Relaxed surfaces of Ga4Sb3As (I-42m)

Miller indices refer to the conventional cell with roughly a = 6.1 Å, c = 12.2 Å. A slab's termination, or an adsorbate's site, needn't be the most stable one. Unless it was free, the lattice is the bulk crystal's, which may come from another functional.

A (110) slab (3 As, 12 Ga and 9 Sb atoms), relaxed in r2SCAN+rVV10 with the first 8 atoms held:
24
Lattice="7.3325 0 0 -2.438 6.9153 0 0 0 24.9793" pbc="T T F"
Ga 6.154 0.834 11.376
Sb 3.666 0 11.485
Sb -1.219 3.458 11.485
Ga 1.269 4.292 11.594
Sb 0 0 13.603
Ga 2.465 0.984 13.603
As 2.447 3.458 13.603
Ga 4.786 4.263 13.603
Sb 3.543 0.118 6.95
Sb 5.962 3.535 6.95
Ga 0.885 4.563 7.722
Ga 5.828 1.064 7.831
Ga 2.395 0.774 9.275
Ga 4.961 4.399 9.275
Sb 2.489 3.428 9.426
As -2.404 6.891 9.378
Sb -1.187 3.44 15.721
Ga 1.323 4.253 15.668
Sb 1.256 6.891 15.721
Ga 6.179 0.816 15.869
Ga 2.014 1.058 17.398
Ga 4.566 4.664 17.398
As 7.194 0.098 18.005
Sb 2.247 3.599 18.091

A (102) slab (5 As, 20 Ga and 15 Sb atoms), relaxed in r2SCAN+rVV10:
40
Lattice="5.9907 0 0 0 16.9363 0 0 0 22.9319" pbc="T T F"
Sb 2.921 2.118 6.917
Sb 2.938 6.281 6.937
Sb 2.847 10.665 6.929
As 2.919 14.796 7.106
Ga 4.146 8.512 7.64
Ga 4.153 12.795 7.705
Ga 4.069 16.832 7.725
Ga 4.295 4.188 7.768
Ga 1.604 2.196 9.241
Ga 1.556 6.233 9.227
Sb 0.129 0.007 9.338
Sb 0.139 8.47 9.323
Ga 1.711 14.838 9.263
As 0.144 4.201 9.362
Ga 1.734 10.584 9.362
Sb 0.144 12.706 9.398
Ga 4.686 4.235 11.38
Sb 3.079 6.336 11.402
Ga 4.524 8.546 11.422
Sb 3.09 2.111 11.466
As 3.101 10.579 11.466
Ga 4.524 12.613 11.51
Sb 3.079 14.823 11.53
Ga 4.686 16.923 11.552
Sb 0.144 8.452 13.534
As 0.144 0.021 13.57
Sb 0.129 4.215 13.594
Ga 1.734 10.574 13.57
Sb 0.139 12.688 13.609
Ga 1.604 2.026 13.691
Ga 1.711 6.32 13.669
Ga 1.556 14.925 13.705
Ga 4.295 0.035 15.164
Ga 4.069 4.326 15.207
Ga 4.153 8.363 15.227
Ga 4.146 12.646 15.292
As 2.919 6.363 15.826
Sb 2.921 2.104 16.015
Sb 2.847 10.494 16.003
Sb 2.938 14.877 15.995

A (211) slab (4 As, 16 Ga and 12 Sb atoms), relaxed in r2SCAN+rVV10 with the first 12 atoms held:
32
Lattice="7.3325 0 0 -0.0092 11.2045 0 0 0 24.5005" pbc="T T F"
Ga 4.777 7.258 10.52
As 2.438 8.004 10.824
Ga 3.707 3.188 11.264
Sb 1.219 4.002 11.478
Ga 2.456 10.294 11.76
Sb 0 0 12.132
Ga 1.26 6.472 12.369
Sb 6.104 7.203 12.785
Ga 7.224 2.455 13.134
As 4.885 3.201 13.439
Ga 6.145 9.591 13.878
Sb 3.657 10.404 14.092
Sb 0.973 5.643 7.224
As 7.141 1.611 8.042
Ga 2.911 4.124 7.971
Ga 2.148 1.798 8.408
Sb 5.919 8.795 8.636
Ga 7.304 3.885 9.047
Ga 0.873 7.589 8.961
Sb 4.873 4.806 9.565
Ga 6.28 11.196 9.687
Sb 3.752 0.741 10.178
Ga 4.978 5.432 14.498
Sb 2.404 6.434 14.807
Ga 3.921 1.67 15.041
Sb 1.401 2.362 15.359
Ga 1.882 8.976 15.37
Ga 0.725 4.772 15.982
As 7.04 9.532 16.223
Ga 7.024 0.75 16.431
Sb 5.718 4.949 17.054
Sb 5.037 2.138 17.414

A (101) slab (6 As, 24 Ga and 18 Sb atoms), relaxed in r2SCAN+rVV10:
48
Lattice="5.9907 0 0 0 13.3855 0 0 0 30.3517" pbc="T T F"
Sb 0.54 0.488 7.288
Sb 5.98 9.386 8.096
Sb 2.638 2.372 8.181
Ga 1.359 11.642 8.418
Ga 3.365 5.253 8.604
Ga 4.514 0.696 9.135
Ga 1.153 7.384 9.423
As 5.897 5.267 9.727
As 3.254 12.042 9.88
Ga 4.628 10.024 10.323
Ga 1.473 3.384 10.388
Sb 3.096 7.996 11.112
Sb 0.021 1.363 11.212
Ga 1.674 12.728 11.719
Ga 4.663 5.962 11.762
Sb 0.105 10.689 12.449
Sb 3.046 3.987 12.477
Ga 1.675 8.714 13.227
Ga 4.627 2.018 13.322
Sb 0.086 6.704 13.847
Sb 3.04 0.001 13.868
Ga 1.494 4.596 14.539
Ga 4.489 11.285 14.491
As 3.084 9.354 15.141
As 0.088 2.68 15.211
Ga 4.489 7.439 15.813
Ga 1.494 0.749 15.861
Sb 3.082 5.331 16.505
Sb 0.044 12.034 16.483
Ga 1.632 10.017 17.029
Ga 4.67 3.321 17.125
Sb 3.1 1.346 17.903
Sb 0.051 8.048 17.875
Ga 1.668 6.073 18.589
Ga 4.669 12.692 18.632
Sb 3.017 10.672 19.139
Sb 0.101 4.039 19.24
Ga 1.632 2.011 20.028
Ga 4.469 8.651 19.963
As 0.258 13.378 20.472
As 2.902 6.767 20.625
Ga 4.148 4.651 20.929
Ga 1.519 11.339 21.216
Ga 0.37 6.782 21.748
Ga 4.355 0.393 21.934
Sb 5.633 9.663 22.171
Sb 2.985 2.649 22.256
Sb 3.535 11.547 23.063
